Relaxed structures from a DFT study of Ga at the Σ5 (310)[001] symmetric tilt grain boundary in fcc Ag

They can include metastable forms and reference structures, such as a clean host or a free molecule. Learned potentials proposed many of the starting structures, and made any amorphous part.

A periodic cell (Ag160Ga), relaxed in r2SCAN with the first 24 atoms held:
161
Lattice="8.2101 6.4907 0 -8.2101 6.4907 0 0 0 26.7494" pbc="T T T"
Ag -1.026 2.141 0
Ag -3.079 4.255 0
Ag 1.026 4.256 0
Ag 5.131 4.255 0
Ag -5.131 8.632 0
Ag -1.026 8.632 0
Ag 3.079 8.632 0
Ag 1.026 10.746 0
Ag -7.184 6.846 1.324
Ag -3.079 6.845 1.324
Ag 1.026 6.845 1.324
Ag 5.131 6.845 1.324
Ag -5.131 4.858 1.803
Ag -1.026 4.858 1.803
Ag 3.079 4.858 1.803
Ag -1.026 11.349 1.803
Ag -5.131 4.858 24.947
Ag -1.026 4.858 24.947
Ag 3.079 4.858 24.947
Ag -1.026 11.349 24.947
Ag -7.184 6.846 25.425
Ag -3.079 6.845 25.425
Ag 1.026 6.845 25.425
Ag 5.131 6.845 25.425
Ag -3.08 2.906 2.417
Ag 1.027 2.906 2.415
Ag -3.079 9.398 2.418
Ag 1.024 9.398 2.416
Ag -1.027 0.998 3.112
Ag -5.13 7.488 3.111
Ag -1.027 7.49 3.111
Ag 3.079 7.489 3.112
Ag -3.081 5.482 3.77
Ag 1.026 5.48 3.774
Ag 5.131 5.48 3.776
Ag 1.024 11.971 3.774
Ag -1.025 3.558 4.39
Ag 3.081 3.555 4.398
Ag -1.028 10.047 4.4
Ag 3.076 10.049 4.393
Ag 1.028 1.608 5.029
Ag -3.08 8.098 5.037
Ag 1.023 8.098 5.03
Ag 5.131 8.098 5.032
Ag -5.13 6.145 5.698
Ag -1.028 6.144 5.699
Ag 3.08 6.141 5.701
Ag 7.182 6.142 5.702
Ag -3.079 4.194 6.332
Ag 1.026 4.189 6.346
Ag 1.024 10.679 6.348
Ag 5.129 4.189 6.355
Ag -1.023 2.246 6.968
Ag -5.129 8.734 6.988
Ag -1.028 8.732 6.988
Ag 3.078 8.736 6.97
Ag -7.18 6.782 7.618
Ag -3.08 6.779 7.636
Ag 1.022 6.78 7.62
Ag 5.13 6.783 7.63
Ag -5.126 4.827 8.288
Ag -1.031 4.826 8.291
Ag 3.076 4.824 8.299
Ag -1.026 11.315 8.298
Ag -3.079 2.898 8.9
Ag 1.019 2.876 8.932
Ag -3.08 9.357 8.944
Ag 1.031 9.365 8.934
Ag -1.015 0.958 9.534
Ag 3.067 7.447 9.538
Ag -5.139 7.436 9.56
Ag -1.019 7.434 9.563
Ag -3.08 5.434 10.237
Ag 1.011 5.445 10.209
Ag 5.131 5.429 10.213
Ag 1.04 11.937 10.202
Ag -1.025 3.538 10.93
Ag 3.051 3.498 10.895
Ag -0.999 9.989 10.897
Ag 3.078 10.028 10.928
Ag 5.134 8.118 11.41
Ag 0.983 1.586 11.568
Ag -3.08 8.036 11.551
Ag 1.069 8.073 11.573
Ag -5.139 6.105 12.033
Ag -1.022 6.106 12.036
Ag 3.045 6.062 11.989
Ag 7.219 6.061 11.985
Ag -3.081 10.537 13.004
Ag 0.926 4.219 13.161
Ag 1.129 10.703 13.164
Ag -1.104 2.199 13.416
Ag -3.076 4.457 13.357
Ag -5.171 8.68 13.362
Ag -0.989 8.68 13.362
Ag 3.164 8.689 13.415
Ag 5.137 6.652 13.774
Ag 2.634 6.013 14.642
Ag -0.567 12.502 14.637
Ag -5.239 6.142 14.695
Ag -0.907 6.146 14.697
Ag -3.078 8.097 15.134
Ag 1.056 1.72 15.217
Ag 1.002 8.215 15.211
Ga 5.138 8.668 15.349
Ag -0.935 3.643 15.839
Ag 3.107 3.577 15.826
Ag -1.057 10.069 15.823
Ag 2.998 10.13 15.839
Ag 5.129 5.542 16.376
Ag -3.072 5.502 16.452
Ag 0.988 5.518 16.688
Ag 1.074 12.005 16.685
Ag -1.058 1.001 17.082
Ag 3.111 7.497 17.089
Ag -5.099 7.495 17.172
Ag -1.053 7.497 17.172
Ag 1.038 2.911 17.83
Ag -3.077 9.436 17.774
Ag 1.022 9.401 17.828
Ag -3.076 2.951 17.853
Ag 3.116 4.888 18.428
Ag -1.062 11.378 18.423
Ag -5.09 4.878 18.488
Ag -1.06 4.882 18.488
Ag -7.191 6.846 19.147
Ag -3.075 6.832 19.115
Ag 5.131 6.819 19.078
Ag 1.039 6.848 19.15
Ag -1.03 2.27 19.752
Ag -5.118 8.779 19.757
Ag -1.036 8.78 19.755
Ag 3.086 8.761 19.754
Ag -3.078 4.222 20.428
Ag 1.033 4.228 20.388
Ag 5.134 4.222 20.394
Ag 1.022 10.719 20.386
Ag 3.089 6.17 21.041
Ag 7.174 6.169 21.041
Ag -5.13 6.181 21.057
Ag -1.025 6.183 21.059
Ag 1.025 1.64 21.717
Ag -3.076 8.126 21.718
Ag 1.029 8.131 21.719
Ag 5.132 8.117 21.707
Ag -1.022 3.576 22.348
Ag 3.079 3.579 22.348
Ag -1.025 10.068 22.349
Ag 3.074 10.068 22.349
Ag -3.076 5.499 22.978
Ag 1.029 5.499 22.968
Ag 5.133 5.496 22.973
Ag 1.025 11.989 22.968
Ag -1.027 1.009 23.637
Ag -5.132 7.505 23.642
Ag -1.025 7.505 23.645
Ag 3.079 7.501 23.638
Ag -3.078 2.913 24.325
Ag 1.027 2.915 24.331
Ag -3.078 9.405 24.331
Ag 1.028 9.405 24.331

A periodic cell (Ag159Ga), relaxed in r2SCAN with the first 24 atoms held:
160
Lattice="8.2101 6.4907 0 -8.2101 6.4907 0 0 0 26.7494" pbc="T T T"
Ag -1.026 2.141 0
Ag -3.079 4.255 0
Ag 1.026 4.256 0
Ag 5.131 4.255 0
Ag -5.131 8.632 0
Ag -1.026 8.632 0
Ag 3.079 8.632 0
Ag 1.026 10.746 0
Ag -7.184 6.846 1.324
Ag -3.079 6.845 1.324
Ag 1.026 6.845 1.324
Ag 5.131 6.845 1.324
Ag -5.131 4.858 1.803
Ag -1.026 4.858 1.803
Ag 3.079 4.858 1.803
Ag -1.026 11.349 1.803
Ag -5.131 4.858 24.947
Ag -1.026 4.858 24.947
Ag 3.079 4.858 24.947
Ag -1.026 11.349 24.947
Ag -7.184 6.846 25.425
Ag -3.079 6.845 25.425
Ag 1.026 6.845 25.425
Ag 5.131 6.845 25.425
Ag -3.081 2.911 2.425
Ag 1.025 2.911 2.425
Ag -3.08 9.404 2.427
Ag 1.026 9.403 2.427
Ag -1.027 1.005 3.122
Ag -5.131 7.497 3.124
Ag -1.027 7.5 3.117
Ag 3.078 7.496 3.123
Ag -3.081 5.493 3.784
Ag 1.025 5.494 3.783
Ag 5.129 5.496 3.787
Ag 1.026 11.985 3.787
Ag -1.027 3.571 4.409
Ag 3.08 3.575 4.412
Ag -1.027 10.063 4.419
Ag 3.077 10.064 4.412
Ag 5.128 8.122 5.05
Ag 1.028 1.631 5.051
Ag -3.077 8.118 5.054
Ag 1.021 8.119 5.053
Ag -5.127 6.168 5.726
Ag -1.027 6.162 5.708
Ag 3.074 6.17 5.725
Ag 7.186 6.173 5.717
Ag -3.081 4.222 6.37
Ag 1.024 4.224 6.371
Ag 5.134 4.219 6.372
Ag 1.022 10.708 6.371
Ag -1.025 2.287 7.007
Ag -5.126 8.769 7.007
Ag -1.025 8.757 7.024
Ag 3.072 8.769 7.005
Ag 5.133 6.826 7.65
Ag -7.185 6.825 7.651
Ag -3.071 6.821 7.666
Ag 1.014 6.82 7.666
Ag -5.138 4.866 8.323
Ag -1.028 4.888 8.336
Ag 3.085 4.867 8.322
Ag -1.024 11.375 8.319
Ag -3.075 2.935 8.961
Ag 1.018 2.933 8.963
Ag -3.065 9.4 8.968
Ag 1.014 9.402 8.968
Ag -1.026 1.011 9.59
Ag -5.149 7.5 9.586
Ga -1.018 7.51 9.577
Ag 3.097 7.5 9.583
Ag -3.086 5.505 10.245
Ag 1.034 5.502 10.244
Ag 5.132 5.487 10.247
Ag 1.025 11.979 10.25
Ag 3.076 3.592 10.945
Ag -1.024 10.066 10.936
Ag 3.086 10.085 10.946
Ag -1.028 3.597 10.964
Ag 1.019 1.641 11.57
Ag -3.083 8.143 11.562
Ag 1.033 8.146 11.565
Ag 5.133 8.131 11.565
Ag 7.181 6.134 12.044
Ag -5.133 6.153 12.046
Ag -1.025 6.204 11.99
Ag 3.08 6.154 12.044
Ag -3.067 4.371 13.316
Ag 1.01 4.363 13.32
Ag -1.031 2.23 13.375
Ag 5.126 4.359 13.352
Ag -5.134 8.736 13.37
Ag 3.086 8.739 13.37
Ag -1.028 8.754 13.379
Ag 1.034 10.853 13.364
Ag -5.127 6.134 14.692
Ag -1.029 6.13 14.652
Ag 3.079 6.132 14.69
Ag 7.186 6.129 14.692
Ag 1.027 1.63 15.171
Ag -3.079 8.12 15.167
Ag 1.027 8.12 15.164
Ag 5.131 8.12 15.175
Ag -1.028 3.582 15.792
Ag 3.076 3.578 15.799
Ag -1.028 10.069 15.811
Ag 3.078 10.07 15.798
Ag -3.072 5.486 16.483
Ag 1.019 5.486 16.481
Ag 5.131 5.484 16.491
Ag 1.029 11.976 16.49
Ag -1.028 7.479 17.14
Ag -1.027 0.998 17.152
Ag -5.131 7.486 17.154
Ag 3.075 7.485 17.152
Ag -3.078 2.92 17.778
Ag 1.026 2.919 17.778
Ag -3.078 9.406 17.779
Ag 1.027 9.406 17.778
Ag -5.13 4.864 18.418
Ag -1.026 4.863 18.419
Ag 3.075 4.863 18.418
Ag -1.026 11.356 18.422
Ag -7.183 6.816 19.09
Ag -3.077 6.813 19.089
Ag 1.025 6.813 19.088
Ag 5.131 6.815 19.09
Ag -1.027 2.273 19.739
Ag -5.132 8.764 19.739
Ag -1.027 8.762 19.735
Ag 3.078 8.765 19.739
Ag -3.078 4.216 20.377
Ag 1.026 4.215 20.378
Ag 5.132 4.216 20.376
Ag 1.028 10.707 20.376
Ag -5.131 6.166 21.025
Ag -1.027 6.165 21.026
Ag 3.078 6.166 21.024
Ag 7.184 6.167 21.026
Ag 1.027 1.626 21.696
Ag -3.077 8.117 21.696
Ag 1.027 8.117 21.696
Ag 5.132 8.117 21.697
Ag -1.027 3.571 22.338
Ag 3.079 3.572 22.337
Ag -1.026 10.062 22.335
Ag 3.078 10.062 22.337
Ag -3.077 5.493 22.962
Ag 1.027 5.494 22.962
Ag 5.133 5.493 22.962
Ag 1.028 11.984 22.962
Ag -1.026 1.004 23.627
Ag -5.131 7.495 23.626
Ag -1.027 7.496 23.627
Ag 3.078 7.495 23.627
Ag -3.078 2.912 24.322
Ag 1.027 2.913 24.321
Ag -3.076 9.403 24.322
Ag 1.027 9.403 24.322

A periodic cell (Ag159Ga), relaxed in r2SCAN with the first 24 atoms held:
160
Lattice="8.2101 6.4907 0 -8.2101 6.4907 0 0 0 26.7494" pbc="T T T"
Ag -1.026 2.141 0
Ag -3.079 4.255 0
Ag 1.026 4.256 0
Ag 5.131 4.255 0
Ag -5.131 8.632 0
Ag -1.026 8.632 0
Ag 3.079 8.632 0
Ag 1.026 10.746 0
Ag -7.184 6.846 1.324
Ag -3.079 6.845 1.324
Ag 1.026 6.845 1.324
Ag 5.131 6.845 1.324
Ag -5.131 4.858 1.803
Ag -1.026 4.858 1.803
Ag 3.079 4.858 1.803
Ag -1.026 11.349 1.803
Ag -5.131 4.858 24.947
Ag -1.026 4.858 24.947
Ag 3.079 4.858 24.947
Ag -1.026 11.349 24.947
Ag -7.184 6.846 25.425
Ag -3.079 6.845 25.425
Ag 1.026 6.845 25.425
Ag 5.131 6.845 25.425
Ag -3.081 2.91 2.421
Ag 1.025 2.91 2.423
Ag -3.079 9.4 2.423
Ag 1.025 9.4 2.422
Ag -1.027 1.003 3.118
Ag -5.131 7.493 3.121
Ag -1.027 7.494 3.12
Ag 3.078 7.494 3.117
Ag -3.081 5.489 3.784
Ag 1.023 5.489 3.782
Ag 5.13 5.49 3.78
Ag 1.027 11.979 3.781
Ag -1.03 3.566 4.409
Ag 3.078 3.568 4.408
Ag -1.026 10.059 4.407
Ag 3.081 10.058 4.408
Ag 1.023 1.62 5.044
Ag -3.08 8.113 5.049
Ag 1.026 8.111 5.044
Ag 5.13 8.112 5.043
Ag -5.132 6.158 5.719
Ag -1.029 6.158 5.719
Ag 3.077 6.161 5.713
Ag 7.185 6.159 5.711
Ag -3.083 4.207 6.368
Ag 1.018 4.206 6.362
Ag 5.129 4.213 6.36
Ag 1.028 10.698 6.361
Ag -1.029 2.261 7.006
Ag -5.138 8.755 7
Ag -1.023 8.756 6.999
Ag 3.079 8.754 7.004
Ag -7.189 6.804 7.649
Ag 1.025 6.806 7.648
Ag 5.129 6.815 7.64
Ag -3.082 6.802 7.65
Ag -5.138 4.851 8.325
Ag -1.025 4.852 8.324
Ag 3.065 4.859 8.305
Ag -1.016 11.35 8.304
Ag -3.082 9.394 8.936
Ag -3.081 2.906 8.961
Ag 1.008 2.903 8.962
Ag 1.037 9.397 8.961
Ag -1.017 0.983 9.605
Ag -5.147 7.467 9.576
Ag -1.017 7.469 9.576
Ag 3.067 7.478 9.601
Ag -3.082 5.464 10.245
Ag 5.129 5.472 10.194
Ag 1.026 5.483 10.266
Ag 1.019 11.976 10.268
Ag 3.058 3.552 10.884
Ag -1.01 10.043 10.884
Ag -1.019 3.576 10.957
Ag 3.069 10.068 10.959
Ag -3.082 8.102 11.516
Ag 5.13 8.111 11.541
Ag 1.03 1.618 11.618
Ag 1.018 8.108 11.616
Ag -1.045 6.148 12.051
Ag 3.117 6.085 12.05
Ag 7.133 6.08 12.056
Ag -5.12 6.152 12.051
Ag -1.06 2.214 13.368
Ag 0.976 4.346 13.368
Ag -3.085 4.363 13.392
Ag 3.11 8.698 13.367
Ag -5.057 8.813 13.362
Ag -1.1 8.809 13.359
Ag 1.073 10.831 13.361
Ga 5.141 4.444 13.588
Ag 3.085 6.128 14.702
Ag 7.191 6.139 14.707
Ag -5.129 6.167 14.694
Ag -1.03 6.166 14.693
Ag 1.042 1.652 15.133
Ag 1.014 8.134 15.129
Ag -3.078 8.118 15.213
Ag 5.133 8.135 15.204
Ag -1.017 3.591 15.783
Ag 3.063 3.579 15.841
Ag -1.006 10.07 15.835
Ag 3.068 10.081 15.778
Ag -3.078 5.482 16.489
Ag 1.023 5.501 16.491
Ag 5.135 5.504 16.531
Ag 1.035 11.994 16.497
Ag -1.011 1.012 17.157
Ag -5.139 7.492 17.168
Ag -1.019 7.49 17.165
Ag 3.066 7.498 17.152
Ag -3.077 2.924 17.784
Ag 1.022 2.925 17.784
Ag -3.078 9.418 17.801
Ag 1.037 9.415 17.78
Ag -5.13 4.865 18.422
Ag -1.026 4.866 18.421
Ag 3.072 4.875 18.435
Ag -1.019 11.365 18.434
Ag -7.181 6.821 19.102
Ag -3.077 6.818 19.093
Ag 1.026 6.82 19.1
Ag 5.131 6.827 19.1
Ag -1.026 2.278 19.746
Ag -5.134 8.772 19.747
Ag -1.023 8.77 19.747
Ag 3.08 8.766 19.744
Ag -3.078 4.221 20.379
Ag 1.024 4.22 20.383
Ag 5.131 4.224 20.384
Ag 1.031 10.709 20.381
Ag -5.129 6.172 21.028
Ag -1.028 6.17 21.029
Ag 3.078 6.17 21.034
Ag 7.185 6.171 21.033
Ag 1.026 1.631 21.703
Ag -3.078 8.122 21.699
Ag 1.028 8.12 21.703
Ag 5.133 8.121 21.703
Ag -1.029 3.574 22.341
Ag 3.078 3.575 22.341
Ag -1.025 10.065 22.339
Ag 3.081 10.065 22.339
Ag -3.078 5.496 22.964
Ag 1.026 5.495 22.965
Ag 5.133 5.495 22.965
Ag 1.03 11.987 22.964
Ag -1.025 1.008 23.631
Ag -5.13 7.499 23.63
Ag -1.027 7.497 23.629
Ag 3.078 7.499 23.633
Ag -3.077 2.914 24.325
Ag 1.028 2.914 24.324
Ag -3.077 9.403 24.324
Ag 1.028 9.405 24.324

A periodic cell (Ag160), relaxed in r2SCAN with the first 24 atoms held:
160
Lattice="8.2101 6.4907 0 -8.2101 6.4907 0 0 0 26.7494" pbc="T T T"
Ag -1.026 2.141 0
Ag -3.079 4.255 0
Ag 1.026 4.256 0
Ag 5.131 4.255 0
Ag -5.131 8.632 0
Ag -1.026 8.632 0
Ag 3.079 8.632 0
Ag 1.026 10.746 0
Ag -7.184 6.846 1.324
Ag -3.079 6.845 1.324
Ag 1.026 6.845 1.324
Ag 5.131 6.845 1.324
Ag -5.131 4.858 1.803
Ag -1.026 4.858 1.803
Ag 3.079 4.858 1.803
Ag -1.026 11.349 1.803
Ag -5.131 4.858 24.947
Ag -1.026 4.858 24.947
Ag 3.079 4.858 24.947
Ag -1.026 11.349 24.947
Ag -7.184 6.846 25.425
Ag -3.079 6.845 25.425
Ag 1.026 6.845 25.425
Ag 5.131 6.845 25.425
Ag -3.082 2.912 2.424
Ag 1.023 2.912 2.425
Ag -3.082 9.402 2.424
Ag 1.023 9.402 2.424
Ag -1.028 1.006 3.121
Ag -5.133 7.497 3.121
Ag -1.028 7.497 3.121
Ag 3.077 7.497 3.121
Ag -3.083 5.494 3.784
Ag 1.022 5.494 3.784
Ag 5.128 5.494 3.784
Ag 1.022 11.984 3.784
Ag -1.03 3.573 4.41
Ag 3.075 3.573 4.41
Ag -1.03 10.064 4.41
Ag 3.075 10.064 4.41
Ag 1.021 1.628 5.049
Ag -3.084 8.118 5.049
Ag 1.021 8.118 5.048
Ag 5.126 8.118 5.049
Ag -5.136 6.167 5.72
Ag -1.031 6.167 5.72
Ag 3.074 6.167 5.72
Ag 7.179 6.167 5.72
Ag -3.086 4.218 6.368
Ag 1.018 4.218 6.367
Ag 5.124 4.218 6.367
Ag 1.019 10.709 6.367
Ag -1.033 2.276 7.005
Ag -5.138 8.767 7.005
Ag -1.033 8.767 7.005
Ag 3.072 8.767 7.005
Ag -7.193 6.818 7.653
Ag -3.088 6.818 7.653
Ag 1.017 6.818 7.653
Ag 5.122 6.818 7.653
Ag -5.14 4.866 8.324
Ag -1.035 4.866 8.324
Ag 3.07 4.866 8.324
Ag -1.035 11.357 8.324
Ag -3.089 2.921 8.962
Ag 1.016 2.921 8.962
Ag -3.089 9.412 8.962
Ag 1.016 9.412 8.962
Ag -1.036 1 9.589
Ag -5.141 7.491 9.588
Ag -1.036 7.491 9.589
Ag 3.069 7.491 9.589
Ag -3.09 5.488 10.251
Ag 1.014 5.488 10.251
Ag 5.119 5.488 10.252
Ag 1.015 11.978 10.252
Ag -1.037 3.582 10.947
Ag 3.068 3.583 10.947
Ag -1.037 10.073 10.947
Ag 3.069 10.073 10.947
Ag 1.015 1.635 11.569
Ag -3.091 8.126 11.569
Ag 1.014 8.126 11.569
Ag 5.12 8.125 11.57
Ag -5.144 6.139 12.049
Ag -1.039 6.139 12.05
Ag 3.064 6.139 12.049
Ag 7.171 6.139 12.049
Ag -1.037 2.239 13.371
Ag -3.091 4.356 13.377
Ag 1.013 4.356 13.38
Ag 5.118 4.357 13.373
Ag -5.143 8.73 13.371
Ag -1.038 8.73 13.371
Ag 3.068 8.73 13.371
Ag 1.014 10.847 13.373
Ag -5.14 6.138 14.696
Ag -1.035 6.139 14.697
Ag 3.072 6.139 14.697
Ag 7.175 6.138 14.696
Ag 1.017 1.633 15.175
Ag -3.088 8.124 15.175
Ag 1.017 8.124 15.174
Ag 5.122 8.124 15.174
Ag -1.036 3.58 15.798
Ag 3.069 3.58 15.799
Ag -1.036 10.07 15.799
Ag 3.069 10.07 15.799
Ag -3.087 5.486 16.493
Ag 1.019 5.487 16.492
Ag 5.124 5.487 16.494
Ag 1.018 11.977 16.493
Ag -1.035 0.998 17.158
Ag -5.141 7.489 17.159
Ag -1.035 7.489 17.159
Ag 3.07 7.489 17.159
Ag -3.085 2.919 17.783
Ag 1.02 2.92 17.783
Ag -3.086 9.41 17.783
Ag 1.02 9.41 17.783
Ag -5.139 4.864 18.422
Ag -1.034 4.865 18.422
Ag 3.071 4.865 18.422
Ag -1.034 11.355 18.423
Ag -7.19 6.816 19.094
Ag -3.085 6.816 19.094
Ag 1.02 6.816 19.094
Ag 5.125 6.816 19.094
Ag -1.032 2.275 19.743
Ag -5.138 8.765 19.743
Ag -1.032 8.765 19.743
Ag 3.073 8.765 19.743
Ag -3.083 4.217 20.379
Ag 1.022 4.217 20.379
Ag 5.127 4.217 20.379
Ag 1.022 10.707 20.379
Ag -5.136 6.166 21.028
Ag -1.031 6.166 21.028
Ag 3.074 6.166 21.028
Ag 7.179 6.166 21.028
Ag 1.023 1.627 21.699
Ag -3.082 8.118 21.699
Ag 1.023 8.118 21.699
Ag 5.128 8.118 21.699
Ag -1.03 3.572 22.339
Ag 3.075 3.572 22.339
Ag -1.03 10.063 22.339
Ag 3.075 10.063 22.339
Ag -3.08 5.494 22.963
Ag 1.025 5.494 22.963
Ag 5.13 5.494 22.963
Ag 1.025 11.984 22.963
Ag -1.028 1.005 23.629
Ag -5.133 7.496 23.629
Ag -1.028 7.496 23.629
Ag 3.077 7.496 23.629
Ag -3.079 2.912 24.323
Ag 1.026 2.913 24.323
Ag -3.079 9.403 24.323
Ag 1.026 9.403 24.323

A slab (Ag160Ga), relaxed in r2SCAN with the first 24 atoms held:
161
Lattice="8.2101 6.4907 0 -8.2101 6.4907 0 0 0 38.35" pbc="T T F"
Ag -5.134 4.865 18.027
Ag -1.029 4.865 18.027
Ag 3.076 4.865 18.027
Ag -1.029 11.356 18.027
Ag -7.186 6.85 18.503
Ag -3.081 6.85 18.503
Ag 1.024 6.85 18.503
Ag 5.129 6.85 18.503
Ag -1.029 2.144 19.806
Ag -3.081 4.26 19.82
Ag 1.024 4.26 19.82
Ag 5.129 4.26 19.82
Ag -5.134 8.636 19.806
Ag -1.029 8.635 19.806
Ag 3.076 8.635 19.806
Ag 1.024 10.751 19.82
Ag -7.186 6.856 21.146
Ag -3.081 6.855 21.146
Ag 1.024 6.855 21.146
Ag 5.129 6.855 21.146
Ag -5.134 4.872 21.617
Ag -1.029 4.872 21.617
Ag 3.076 4.873 21.617
Ag -1.029 11.363 21.617
Ag -1.029 2.335 6.464
Ag -5.134 8.825 6.464
Ag -1.029 8.828 6.461
Ag 3.075 8.827 6.461
Ag -3.082 4.233 7.035
Ag 1.023 4.233 7.037
Ag 5.128 4.233 7.034
Ag 1.023 10.725 7.032
Ag -5.134 6.157 7.579
Ag -1.03 6.158 7.58
Ag 3.075 6.158 7.58
Ag 7.18 6.157 7.58
Ag 1.023 1.574 8.213
Ag -3.082 8.066 8.212
Ag 1.022 8.066 8.212
Ag 5.126 8.065 8.212
Ag -1.03 3.597 8.938
Ag 3.075 3.597 8.938
Ag -1.029 10.088 8.937
Ag 3.075 10.088 8.937
Ag -3.082 5.546 9.573
Ag 1.023 5.547 9.574
Ag 5.128 5.546 9.574
Ag 1.023 12.035 9.572
Ag -1.031 0.99 10.203
Ag -5.134 7.481 10.203
Ag -1.03 7.481 10.203
Ag 3.075 7.481 10.203
Ag -3.082 2.921 10.855
Ag 1.023 2.921 10.856
Ag -3.082 9.412 10.855
Ag 1.024 9.411 10.855
Ag -5.133 4.87 11.512
Ag -1.029 4.872 11.513
Ag 3.077 4.871 11.513
Ag -1.028 11.361 11.512
Ag -7.186 6.821 12.164
Ag -3.08 6.821 12.166
Ag 1.024 6.821 12.166
Ag 5.129 6.821 12.167
Ag -1.028 2.276 12.812
Ag -5.132 8.766 12.812
Ag -1.028 8.766 12.813
Ag 3.078 8.767 12.813
Ag -3.081 4.219 13.46
Ag 1.025 4.219 13.461
Ag 5.131 4.218 13.46
Ag 1.025 10.709 13.46
Ag -5.132 6.171 14.108
Ag -1.027 6.17 14.11
Ag 3.078 6.17 14.11
Ag 7.183 6.17 14.108
Ag 1.025 1.63 14.768
Ag -3.081 8.121 14.77
Ag 1.025 8.121 14.769
Ag 5.13 8.121 14.769
Ag -1.029 3.578 15.415
Ag 3.076 3.577 15.415
Ag -1.029 10.068 15.417
Ag 3.076 10.069 15.417
Ag -3.081 5.5 16.042
Ag 1.024 5.5 16.043
Ag 5.129 5.499 16.043
Ag 1.023 11.989 16.043
Ag -1.029 1.011 16.702
Ag -5.135 7.501 16.702
Ag -1.029 7.502 16.701
Ag 3.077 7.503 16.703
Ag -3.081 2.917 17.393
Ag 1.024 2.917 17.391
Ag -3.083 9.407 17.393
Ag 1.024 9.406 17.393
Ag -3.083 2.922 22.243
Ag -3.083 9.412 22.243
Ag 1.022 9.415 22.241
Ag 1.023 2.924 22.25
Ag -1.029 1.017 22.936
Ag -5.136 7.506 22.94
Ag -1.032 7.504 22.94
Ag 3.078 7.506 22.937
Ag -3.082 5.5 23.607
Ag 1.024 5.503 23.605
Ag 5.128 5.5 23.608
Ag 1.023 11.994 23.607
Ag -1.029 3.578 24.232
Ag 3.075 3.577 24.232
Ag -1.031 10.073 24.23
Ag 3.079 10.073 24.226
Ag 1.023 8.134 24.847
Ag 1.023 1.632 24.877
Ag -3.083 8.125 24.865
Ag 5.131 8.123 24.866
Ag -5.134 6.175 25.538
Ag -1.033 6.171 25.536
Ag 3.079 6.173 25.535
Ag 7.181 6.176 25.539
Ag -3.083 4.217 26.194
Ag 1.021 4.219 26.191
Ag 5.128 4.22 26.192
Ag 1.023 10.718 26.191
Ag -1.033 2.268 26.836
Ag -5.135 8.762 26.837
Ag -1.031 8.773 26.82
Ag 3.075 8.774 26.822
Ag 1.022 6.847 27.431
Ag -7.19 6.817 27.496
Ag -3.082 6.819 27.484
Ag 5.123 6.821 27.48
Ag -5.134 4.886 28.15
Ag -1.051 4.869 28.143
Ag 3.091 4.87 28.141
Ag -1.038 11.379 28.149
Ag -3.09 2.942 28.789
Ag 1.019 2.932 28.785
Ag -3.082 9.43 28.79
Ag 1.02 9.452 28.776
Ag -1.037 0.995 29.422
Ag -5.136 7.486 29.421
Ag -1.034 7.5 29.406
Ag 3.075 7.5 29.405
Ag 1.021 5.547 29.95
Ag -3.072 5.475 30.143
Ag 5.113 5.474 30.142
Ag 1.019 11.983 30.149
Ag -1.099 3.512 30.803
Ag 3.134 3.513 30.803
Ag -1.039 10.066 30.771
Ag 3.078 10.067 30.77
Ag -3.019 8.079 31.333
Ag 5.057 8.079 31.337
Ag 1.02 8.163 31.309
Ag 1.018 1.654 31.411
Ag -0.933 6.146 31.902
Ag 2.971 6.144 31.901
Ag -5.129 6.237 31.893
Ag 7.168 6.235 31.894
Ga 1.015 4.226 32.298
